Relaxed structures from a DFT study of interstitial K at the 30° Shockley partial in Si (Fd-3m)

They can include metastable forms and reference structures, such as a clean host or a free molecule. Learned potentials proposed many of the starting structures, and made any amorphous part.

The defect in the perfect supercell (KSi576, charge -1), relaxed in r2SCAN:
577
Lattice="20.0042 -18.8602 0 20.0042 18.8602 0 0 0 15.3993" pbc="T T T"
Si 19.996 -16.505 0.004
Si 22.217 -15.722 0.007
Si 15.553 -13.359 0.002
Si 22.19 -13.363 0.015
Si 17.774 -12.574 0.003
Si 24.401 -12.571 0.031
Si 11.113 -10.216 0.001
Si 17.776 -10.218 0.003
Si 24.421 -10.212 0.009
Si 13.335 -9.432 0.002
Si 19.997 -9.43 0.003
Si 26.632 -9.404 0.027
Si 13.337 -7.075 0.002
Si 20.001 -7.073 0.002
Si 26.657 -7.048 0.006
Si 8.892 -6.289 0.002
Si 15.56 -6.292 0.002
Si 22.222 -6.284 0.002
Si 28.874 -6.242 0.026
Si 8.892 -3.933 0.003
Si 15.562 -3.936 0.002
Si 22.225 -3.927 0
Si 28.885 -3.893 0.01
Si 35.568 -3.918 -0.001
Si 4.443 -3.151 0.002
Si 11.115 -3.15 0.003
Si 17.783 -3.147 0.001
Si 24.445 -3.137 0
Si 31.117 -3.132 0
Si 4.437 -0.796 0.003
Si 11.117 -0.793 0.003
Si 17.785 -0.79 0
Si 31.116 -0.776 -0.001
Si 37.784 -0.783 0.001
Si 6.661 -0.018 0.004
Si 13.344 -0.02 0.006
Si 20.006 -0.001 -0.001
Si 33.34 0.006 0
Si 6.65 2.336 0.009
Si 13.354 2.334 0.01
Si 20.009 2.356 -0.002
Si 33.338 2.362 0.001
Si 8.882 3.093 0.019
Si 15.572 3.134 0.002
Si 28.894 3.147 -0.001
Si 35.561 3.145 0.001
Si 15.586 5.492 0.007
Si 28.895 5.504 -0.001
Si 17.801 6.286 0.002
Si 31.117 6.288 0
Si 24.452 8.646 -0.001
Si 26.674 9.431 0
Si 13.378 9.456 0.013
Si 13.348 11.811 0.003
Si 20.006 11.787 -0.002
Si 26.674 11.787 0.001
Si 22.228 12.571 0
Si 22.224 14.927 0.001
Si 17.785 15.721 0
Si 20.002 18.858 0.003
Si 8.843 5.432 0.081
Si 11.162 8.712 0.077
Si 11.223 6.207 0.181
Si 18.886 -15.719 1.929
Si 18.876 -13.362 1.932
Si 25.536 -13.367 1.939
Si 14.444 -12.574 1.926
Si 21.091 -12.573 1.938
Si 14.445 -10.217 1.927
Si 21.1 -10.216 1.932
Si 27.779 -10.214 1.925
Si 10.003 -9.431 1.925
Si 16.667 -9.433 1.927
Si 23.319 -9.427 1.935
Si 10.004 -7.074 1.927
Si 16.67 -7.077 1.926
Si 23.33 -7.068 1.928
Si 30.003 -7.048 1.934
Si 12.226 -6.291 1.927
Si 18.891 -6.288 1.927
Si 25.55 -6.272 1.933
Si 32.231 -6.276 1.927
Si 5.557 -3.933 1.927
Si 12.227 -3.935 1.927
Si 18.893 -3.931 1.926
Si 25.554 -3.916 1.928
Si 32.228 -3.92 1.924
Si 7.781 -3.15 1.928
Si 14.452 -3.155 1.928
Si 21.114 -3.143 1.925
Si 27.773 -3.121 1.933
Si 34.452 -3.139 1.924
Si 1.109 -0.788 1.927
Si 7.78 -0.794 1.93
Si 14.456 -0.8 1.93
Si 21.117 -0.786 1.923
Si 27.778 -0.768 1.927
Si 34.45 -0.782 1.925
Si 3.331 -0.005 1.929
Si 10.007 -0.019 1.934
Si 16.675 -0.007 1.926
Si 23.337 0.004 1.923
Si 30.004 0.007 1.924
Si 36.672 0 1.926
Si 10.007 2.335 1.943
Si 3.326 2.352 1.93
Si 16.68 2.351 1.927
Si 23.34 2.36 1.922
Si 30.005 2.363 1.924
Si 36.669 2.357 1.927
Si 5.547 3.136 1.933
Si 12.241 3.093 1.946
Si 18.901 3.142 1.924
Si 25.561 3.148 1.923
Si 32.227 3.146 1.925
Si 18.908 5.499 1.926
Si 25.564 5.505 1.922
Si 32.226 5.503 1.925
Si 14.5 6.288 1.942
Si 21.127 6.288 1.924
Si 27.786 6.289 1.923
Si 14.469 8.647 1.937
Si 21.121 8.645 1.923
Si 27.785 8.645 1.924
Si 16.689 9.432 1.928
Si 23.342 9.431 1.923
Si 16.675 11.79 1.924
Si 23.34 11.788 1.925
Si 18.897 12.574 1.924
Si 25.563 12.571 1.926
Si 18.894 14.932 1.925
Si 21.116 15.715 1.926
Si 29.998 -9.403 1.961
Si 7.75 6.284 1.964
Si 12.312 5.439 2.053
Si 26.668 -7.067 3.85
Si 35.563 -3.927 3.848
Si 31.115 -3.136 3.849
Si 17.787 -0.791 3.85
Si 24.447 -0.779 3.849
Si 31.115 -0.78 3.849
Si 20.008 -0.002 3.848
Si 33.338 0.003 3.849
Si 20.012 2.355 3.848
Si 26.671 2.367 3.849
Si 22.232 3.145 3.847
Si 28.893 3.148 3.849
Si 22.238 5.502 3.846
Si 28.894 5.504 3.849
Si 24.457 6.29 3.847
Si 31.116 6.288 3.85
Si 24.454 8.647 3.848
Si 20.015 9.432 3.85
Si 26.675 9.43 3.849
Si 13.339 11.792 3.849
Si 20.009 11.789 3.849
Si 15.562 12.576 3.848
Si 22.231 12.574 3.85
Si 17.781 15.717 3.849
Si 19.998 -16.505 3.853
Si 22.22 -15.719 3.855
Si 15.549 -13.36 3.853
Si 22.211 -13.362 3.857
Si 17.769 -12.574 3.855
Si 24.431 -12.573 3.86
Si 11.112 -10.216 3.851
Si 17.774 -10.218 3.854
Si 24.442 -10.215 3.852
Si 13.334 -9.433 3.851
Si 19.994 -9.429 3.856
Si 26.666 -9.427 3.85
Si 13.337 -7.077 3.851
Si 20 -7.073 3.853
Si 8.893 -6.29 3.852
Si 15.56 -6.295 3.851
Si 22.221 -6.284 3.852
Si 28.886 -6.27 3.855
Si 8.893 -3.934 3.853
Si 15.563 -3.94 3.851
Si 22.224 -3.927 3.85
Si 28.89 -3.914 3.851
Si 11.117 -3.155 3.855
Si 4.447 -3.145 3.852
Si 17.783 -3.148 3.85
Si 24.444 -3.136 3.851
Si 4.444 -0.788 3.853
Si 11.12 -0.801 3.857
Si 37.783 -0.786 3.85
Si 6.668 -0.005 3.854
Si 13.347 -0.026 3.859
Si 26.667 0.013 3.85
Si 13.355 2.326 3.868
Si 6.665 2.352 3.855
Si 33.337 2.36 3.85
Si 8.89 3.134 3.857
Si 15.571 3.135 3.853
Si 35.559 3.144 3.851
Si 8.889 5.491 3.864
Si 15.594 5.494 3.864
Si 11.11 6.288 3.879
Si 17.809 6.287 3.855
Si 11.121 8.648 3.861
Si 17.797 8.644 3.852
Si 13.343 9.434 3.852
Si 26.674 11.787 3.851
Si 22.228 14.931 3.851
Si 20.002 18.859 3.852
Si 18.887 -15.718 5.777
Si 18.881 -13.361 5.777
Si 25.553 -13.361 5.778
Si 14.44 -12.574 5.776
Si 21.101 -12.574 5.777
Si 14.443 -10.217 5.777
Si 21.11 -10.216 5.777
Si 27.78 -10.214 5.775
Si 10.003 -9.432 5.776
Si 16.664 -9.433 5.777
Si 23.332 -9.428 5.776
Si 30.002 -9.424 5.773
Si 10.004 -7.075 5.777
Si 16.669 -7.077 5.777
Si 23.333 -7.07 5.775
Si 30.004 -7.064 5.772
Si 12.227 -6.295 5.777
Si 18.889 -6.288 5.777
Si 25.555 -6.282 5.774
Si 32.228 -6.282 5.771
Si 5.559 -3.931 5.776
Si 12.229 -3.94 5.777
Si 18.892 -3.931 5.776
Si 25.557 -3.924 5.773
Si 32.227 -3.924 5.772
Si 14.454 -3.163 5.777
Si 7.782 -3.148 5.777
Si 21.113 -3.142 5.774
Si 27.776 -3.13 5.772
Si 34.451 -3.141 5.772
Si 1.11 -0.787 5.776
Si 7.781 -0.791 5.778
Si 14.461 -0.81 5.776
Si 21.116 -0.785 5.774
Si 27.779 -0.774 5.772
Si 34.449 -0.784 5.774
Si 3.333 -0.002 5.777
Si 10.005 -0.01 5.777
Si 16.678 -0.009 5.775
Si 23.336 0.006 5.773
Si 30.003 0.006 5.773
Si 36.672 0 5.774
Si 10.006 2.347 5.777
Si 16.683 2.349 5.774
Si 3.33 2.355 5.778
Si 23.34 2.362 5.773
Si 30.004 2.362 5.774
Si 36.67 2.357 5.776
Si 5.552 3.141 5.778
Si 12.229 3.131 5.776
Si 18.904 3.14 5.773
Si 32.226 3.145 5.774
Si 25.561 3.152 5.773
Si 12.237 5.492 5.774
Si 18.92 5.498 5.772
Si 25.564 5.507 5.773
Si 32.224 5.502 5.775
Si 7.772 6.288 5.776
Si 14.46 6.287 5.773
Si 21.135 6.288 5.772
Si 27.786 6.289 5.774
Si 14.457 8.645 5.772
Si 21.127 8.646 5.772
Si 27.785 8.645 5.775
Si 16.68 9.432 5.772
Si 23.347 9.432 5.773
Si 16.674 11.789 5.772
Si 23.342 11.789 5.774
Si 18.897 12.574 5.773
Si 25.564 12.573 5.775
Si 18.894 14.932 5.774
Si 21.116 15.716 5.775
Si 19.998 -16.504 7.701
Si 22.22 -15.719 7.701
Si 15.549 -13.36 7.7
Si 22.211 -13.361 7.699
Si 17.769 -12.574 7.699
Si 24.432 -12.572 7.695
Si 11.112 -10.216 7.701
Si 17.774 -10.218 7.7
Si 24.443 -10.215 7.7
Si 13.334 -9.433 7.702
Si 19.994 -9.429 7.698
Si 26.667 -9.427 7.7
Si 13.337 -7.077 7.703
Si 20 -7.073 7.7
Si 26.668 -7.067 7.698
Si 8.893 -6.29 7.701
Si 15.56 -6.295 7.703
Si 22.221 -6.284 7.698
Si 28.887 -6.27 7.69
Si 8.892 -3.934 7.702
Si 15.564 -3.94 7.703
Si 22.224 -3.927 7.698
Si 28.89 -3.914 7.693
Si 35.563 -3.927 7.697
Si 11.117 -3.155 7.7
Si 4.447 -3.145 7.701
Si 17.784 -3.148 7.701
Si 24.444 -3.135 7.695
Si 31.115 -3.136 7.695
Si 4.445 -0.788 7.701
Si 11.12 -0.8 7.697
Si 17.788 -0.791 7.7
Si 24.447 -0.779 7.696
Si 31.115 -0.779 7.697
Si 37.784 -0.786 7.699
Si -0.003 -0.001 7.7
Si 6.668 -0.005 7.702
Si 13.346 -0.026 7.693
Si 20.008 -0.002 7.699
Si 26.667 0.013 7.695
Si 33.338 0.003 7.698
Si 13.355 2.326 7.685
Si 6.666 2.353 7.701
Si 20.012 2.355 7.698
Si 26.671 2.367 7.697
Si 33.337 2.36 7.699
Si 8.89 3.135 7.698
Si 15.571 3.135 7.696
Si 22.231 3.145 7.698
Si 28.894 3.148 7.698
Si 35.559 3.144 7.7
Si 8.89 5.492 7.688
Si 15.595 5.495 7.681
Si 22.238 5.502 7.699
Si 28.895 5.504 7.7
Si 11.111 6.289 7.67
Si 17.809 6.287 7.689
Si 24.457 6.29 7.699
Si 31.116 6.288 7.7
Si 11.121 8.649 7.685
Si 17.797 8.645 7.692
Si 24.454 8.647 7.7
Si 13.344 9.435 7.692
Si 20.015 9.432 7.695
Si 26.675 9.43 7.7
Si 13.339 11.793 7.694
Si 20.009 11.789 7.697
Si 26.674 11.787 7.7
Si 15.562 12.576 7.696
Si 22.231 12.574 7.698
Si 22.228 14.931 7.7
Si 17.782 15.718 7.698
Si 12.312 5.44 9.496
Si 18.887 -15.719 9.625
Si 18.876 -13.362 9.622
Si 25.537 -13.366 9.616
Si 14.444 -12.574 9.626
Si 21.092 -12.573 9.616
Si 14.445 -10.217 9.627
Si 21.101 -10.216 9.622
Si 27.78 -10.213 9.625
Si 10.003 -9.431 9.626
Si 16.667 -9.433 9.627
Si 23.319 -9.426 9.617
Si 29.998 -9.402 9.586
Si 10.003 -7.074 9.627
Si 16.67 -7.077 9.628
Si 23.331 -7.068 9.623
Si 30.004 -7.046 9.611
Si 12.226 -6.291 9.628
Si 18.891 -6.288 9.626
Si 25.551 -6.271 9.615
Si 32.232 -6.275 9.616
Si 5.557 -3.932 9.625
Si 12.227 -3.934 9.627
Si 18.893 -3.931 9.626
Si 25.554 -3.915 9.619
Si 32.229 -3.919 9.619
Si 14.452 -3.155 9.626
Si 7.78 -3.149 9.626
Si 21.114 -3.143 9.624
Si 27.773 -3.12 9.611
Si 34.453 -3.138 9.621
Si 1.109 -0.788 9.625
Si 7.78 -0.793 9.626
Si 14.456 -0.8 9.622
Si 21.117 -0.786 9.624
Si 27.778 -0.768 9.618
Si 34.45 -0.782 9.622
Si 3.331 -0.005 9.625
Si 10.007 -0.019 9.622
Si 16.675 -0.006 9.624
Si 23.338 0.004 9.623
Si 30.004 0.007 9.621
Si 36.672 0.001 9.623
Si 10.007 2.335 9.612
Si 3.326 2.353 9.625
Si 16.68 2.351 9.621
Si 23.34 2.36 9.623
Si 30.005 2.363 9.623
Si 36.67 2.357 9.624
Si 5.548 3.136 9.623
Si 12.242 3.093 9.607
Si 18.901 3.142 9.622
Si 25.561 3.148 9.623
Si 32.227 3.146 9.624
Si 18.909 5.499 9.618
Si 25.564 5.505 9.624
Si 32.227 5.503 9.625
Si 7.751 6.284 9.589
Si 14.5 6.288 9.603
Si 21.127 6.288 9.621
Si 27.786 6.289 9.625
Si 14.47 8.647 9.607
Si 21.121 8.645 9.622
Si 27.785 8.645 9.625
Si 16.689 9.433 9.615
Si 23.342 9.431 9.623
Si 16.676 11.791 9.619
Si 23.341 11.788 9.624
Si 18.898 12.575 9.621
Si 25.563 12.571 9.625
Si 18.894 14.932 9.622
Si 21.116 15.716 9.624
Si 11.225 6.21 11.368
Si 22.218 -15.721 11.549
Si 22.19 -13.362 11.54
Si 24.402 -12.57 11.524
Si 24.421 -10.211 11.543
Si 26.633 -9.402 11.522
Si 26.658 -7.047 11.542
Si 22.222 -6.284 11.549
Si 28.875 -6.241 11.518
Si 22.225 -3.927 11.549
Si 28.885 -3.892 11.534
Si 35.568 -3.918 11.546
Si 24.445 -3.137 11.547
Si 31.118 -3.131 11.543
Si 17.785 -0.79 11.55
Si 24.448 -0.78 11.547
Si 31.117 -0.775 11.546
Si 37.784 -0.783 11.548
Si 13.345 -0.02 11.547
Si 20.006 -0.001 11.549
Si 26.669 0.008 11.547
Si 33.34 0.006 11.547
Si 6.651 2.337 11.547
Si 13.354 2.334 11.542
Si 20.009 2.356 11.548
Si 26.672 2.364 11.548
Si 33.339 2.362 11.549
Si 8.881 3.094 11.536
Si 15.571 3.135 11.547
Si 22.23 3.145 11.547
Si 28.894 3.147 11.548
Si 35.561 3.145 11.55
Si 8.843 5.432 11.473
Si 15.586 5.492 11.538
Si 22.233 5.502 11.547
Si 28.895 5.504 11.549
Si 17.802 6.286 11.542
Si 24.453 6.29 11.548
Si 17.788 8.644 11.546
Si 24.452 8.646 11.549
Si 11.163 8.712 11.468
Si 20.009 9.43 11.547
Si 26.674 9.43 11.55
Si 13.379 9.456 11.53
Si 13.349 11.811 11.54
Si 20.006 11.787 11.547
Si 15.571 12.586 11.545
Si 22.228 12.571 11.549
Si 22.225 14.927 11.549
Si 17.785 15.721 11.547
Si 20.002 18.859 11.549
Si 19.996 -16.505 11.55
Si 15.553 -13.359 11.551
Si 17.774 -12.574 11.551
Si 11.113 -10.216 11.551
Si 17.776 -10.218 11.552
Si 13.335 -9.432 11.552
Si 19.997 -9.43 11.55
Si 13.337 -7.075 11.552
Si 20.001 -7.073 11.551
Si 8.892 -6.289 11.551
Si 15.56 -6.292 11.552
Si 8.892 -3.933 11.552
Si 15.562 -3.935 11.552
Si 4.443 -3.151 11.55
Si 11.115 -3.15 11.553
Si 17.783 -3.147 11.551
Si 4.437 -0.796 11.551
Si 11.117 -0.793 11.552
Si 6.661 -0.017 11.552
Si 31.117 6.288 11.55
Si 26.674 11.787 11.55
Si 18.89 -15.716 13.476
Si 18.884 -13.36 13.477
Si 25.395 -13.418 13.477
Si 14.444 -12.574 13.476
Si 21.102 -12.572 13.477
Si 14.446 -10.217 13.476
Si 21.105 -10.215 13.477
Si 27.683 -10.146 13.475
Si 10.003 -9.431 13.475
Si 16.667 -9.432 13.477
Si 23.324 -9.425 13.476
Si 30.003 -9.197 13.47
Si 10.004 -7.074 13.476
Si 16.67 -7.076 13.477
Si 23.331 -7.068 13.475
Si 30.004 -6.896 13.472
Si 12.226 -6.291 13.477
Si 18.891 -6.288 13.476
Si 25.55 -6.274 13.474
Si 32.262 -6.245 13.47
Si 5.557 -3.932 13.476
Si 12.227 -3.934 13.477
Si 18.893 -3.931 13.475
Si 25.555 -3.918 13.473
Si 32.242 -3.895 13.471
Si 14.451 -3.152 13.477
Si 7.781 -3.148 13.477
Si 21.114 -3.142 13.474
Si 27.777 -3.13 13.472
Si 34.464 -3.124 13.472
Si 1.1 -0.796 13.476
Si 7.779 -0.791 13.477
Si 14.454 -0.796 13.476
Si 21.116 -0.785 13.473
Si 27.78 -0.774 13.472
Si 34.456 -0.771 13.473
Si 3.321 -0.02 13.476
Si 10.004 -0.007 13.477
Si 16.674 -0.005 13.475
Si 23.337 0.004 13.473
Si 30.005 0.006 13.472
Si 36.678 0.007 13.474
Si 3.307 2.332 13.478
Si 10.004 2.352 13.477
Si 16.679 2.352 13.474
Si 23.34 2.36 13.472
Si 30.005 2.362 13.473
Si 36.673 2.362 13.475
Si 5.528 3.096 13.478
Si 12.246 3.095 13.476
Si 18.899 3.142 13.473
Si 25.561 3.148 13.472
Si 32.228 3.146 13.474
Si 12.319 5.434 13.474
Si 18.903 5.499 13.472
Si 25.563 5.505 13.473
Si 32.227 5.502 13.475
Si 7.559 6.212 13.477
Si 14.499 6.283 13.472
Si 21.123 6.288 13.472
Si 27.785 6.289 13.474
K 9.997 7.076 13.475
Si 14.451 8.644 13.471
Si 21.12 8.645 13.472
Si 27.785 8.645 13.474
Si 16.675 9.43 13.471
Si 23.341 9.431 13.473
Si 16.672 11.789 13.471
Si 23.34 11.788 13.474
Si 18.895 12.571 13.472
Si 25.563 12.572 13.475
Si 18.89 14.928 13.473
Si 21.112 15.709 13.475
Si 24.448 -0.78 15.398
Si 26.669 0.008 15.398
Si 26.672 2.364 15.397
Si 22.23 3.145 15.397
Si 22.233 5.502 15.397
Si 24.453 6.29 15.397
Si 17.788 8.644 15.397
Si 20.009 9.43 15.397
Si 15.571 12.586 15.397
